Relaxed surfaces of TiSSe2 (P21/m)

Miller indices refer to the conventional cell with roughly a = 5.2 Å, b = 3.5 Å, c = 9.1 Å, beta = 97.5°. A slab's termination, or an adsorbate's site, needn't be the most stable one. Unless it was free, the lattice is the bulk crystal's, which may come from another functional.

A (10-2) slab (6 S, 12 Se and 6 Ti atoms), relaxed in r2SCAN+rVV10 with the first 10 atoms held:
24
Lattice="3.4915 0 0 0 12.8409 0 0 0 26.0406" pbc="T T F"
Se 2.619 0.513 11.026
Se 0.873 8.625 11.339
S 0.873 3.335 11.821
Se 2.619 11.818 12.747
Ti 0.873 0.91 12.981
Ti 2.619 4.527 13.059
Se 0.873 6.459 13.293
S 2.619 2.102 14.219
Se 2.619 9.652 14.702
Se 0.873 4.923 15.015
Se 2.619 4.309 7.377
S 0.873 6.867 8.238
Se 2.619 2.585 8.91
Ti 0.873 4.509 9.327
Se 0.873 9.906 9.392
Ti 2.619 7.904 9.512
S 2.619 5.66 10.64
S 0.873 12.617 15.401
Ti 0.873 10.373 16.529
Se 2.619 8.371 16.649
Ti 2.619 0.927 16.714
Se 0.873 2.852 17.13
S 2.619 11.41 17.802
Se 0.873 1.127 18.663

A (101) slab (6 S, 12 Se and 6 Ti atoms), relaxed in r2SCAN+rVV10 with the first 12 atoms held:
24
Lattice="3.4915 0 0 0 11.1633 0 0 0 30.4634" pbc="T T F"
Ti 0.873 3.734 12.784
Se 2.619 1.741 12.872
Se 0.873 9.422 13.364
Ti 2.619 7.429 13.451
S 0.873 6.021 14.436
Se 2.619 3.203 14.657
Se 0.873 11.017 15.807
S 2.619 8.199 16.027
Ti 0.873 6.79 17.012
Se 2.619 4.797 17.1
Se 0.873 1.315 17.592
Ti 2.619 10.486 17.68
Se 0.873 4.498 7.509
Se 0.873 6.315 8.955
Ti 2.619 4.402 9.507
S 0.873 2.987 10.356
Se 0.873 7.967 11.567
S 2.619 5.22 11.873
S 0.873 9 18.59
Se 2.619 6.252 18.896
S 2.619 0.07 20.107
Ti 0.873 9.817 20.957
Se 2.619 7.904 21.508
Se 2.619 9.721 22.955

A (10-3) slab (8 S, 16 Se and 8 Ti atoms), relaxed in r2SCAN+rVV10 with the first 16 atoms held:
32
Lattice="3.4915 0 0 0 16.9467 0 0 0 27.9062" pbc="T T F"
S 0.873 2.718 11.524
Se 2.619 15.21 11.482
Ti 0.873 0.099 12.13
Se 0.873 7.987 12.2
Se 2.619 12.672 12.921
Ti 2.619 3.613 12.991
S 2.619 0.994 13.597
Se 0.873 5.449 13.638
Se 2.619 10.798 14.268
S 0.873 15.253 14.309
Ti 0.873 12.634 14.915
Se 0.873 3.576 14.985
Se 2.619 8.26 15.706
Ti 2.619 16.148 15.776
Se 0.873 1.037 16.424
S 2.619 13.529 16.383
Se 2.619 4.643 7.394
Se 2.619 2.624 8.511
S 0.873 6.949 8.793
Ti 0.873 4.411 9.338
Se 2.619 0.156 10.158
Ti 2.619 7.682 10.262
Se 0.873 9.663 10.58
S 2.619 5.246 10.874
S 0.873 11.001 17.033
Se 2.619 6.584 17.326
Ti 0.873 8.565 17.645
Se 0.873 16.091 17.748
Ti 2.619 11.836 18.568
S 2.619 9.298 19.114
Se 0.873 13.623 19.395
Se 0.873 11.604 20.512

A (102) slab (8 S, 16 Se and 8 Ti atoms), relaxed in r2SCAN+rVV10 with the first 20 atoms held:
32
Lattice="3.4915 0 0 0 14.835 0 0 0 31.7341" pbc="T T F"
Se 0.873 9.102 11.826
Ti 2.619 7.216 12.478
Ti 0.873 3.484 12.892
Se 2.619 1.599 13.544
Se 0.873 11.326 13.714
S 0.873 6.147 13.824
S 2.619 8.688 14.728
Se 2.619 3.509 14.839
Se 0.873 13.236 15.008
Ti 2.619 11.351 15.66
Ti 0.873 7.619 16.074
Se 2.619 5.733 16.726
Se 0.873 0.626 16.896
S 0.873 10.282 17.006
S 2.619 12.823 17.91
Se 2.619 7.643 18.02
Se 0.873 2.536 18.19
Ti 2.619 0.651 18.842
Ti 0.873 11.753 19.256
Se 2.619 9.868 19.908
Se 0.873 2.708 7.62
Se 0.873 4.862 8.488
Ti 2.619 3.186 9.562
Se 0.873 7.191 10.522
S 0.873 2.073 10.78
S 2.619 4.647 11.596
S 0.873 14.322 20.138
S 2.619 2.062 20.954
Se 2.619 11.779 21.212
Ti 0.873 0.949 22.173
Se 2.619 14.108 23.246
Se 2.619 1.427 24.114

A (001) slab (4 S, 8 Se and 4 Ti atoms), relaxed in r2SCAN+rVV10:
16
Lattice="3.4915 0 0 0 5.2173 0 0 0 29.6845" pbc="T T F"
Se 0.873 0.499 7.352
Se 0.873 3.412 7.466
Ti 2.619 4.61 9.01
S 2.619 1.94 9.898
S 0.873 4.589 10.726
Ti 0.873 1.917 11.615
Se 2.619 3.123 13.147
Se 2.619 0.817 13.28
Se 0.873 4.4 16.404
Se 0.873 2.095 16.538
Ti 2.619 3.3 18.07
S 2.619 0.628 18.959
S 0.873 3.277 19.786
Ti 0.873 0.607 20.674
Se 2.619 1.805 22.219
Se 2.619 4.718 22.333
